Relaxed crystal structures

ZrCoBi (F-43m), relaxed in r2SCANh:
{"group": "F-43m", "cell": {"a": 6.159}, "sites": [["Zr", "4a", 0, 0, 0], ["Co", "4c", 0.25, 0.25, 0.25], ["Bi", "4b", 0.5, 0.5, 0.5]]}
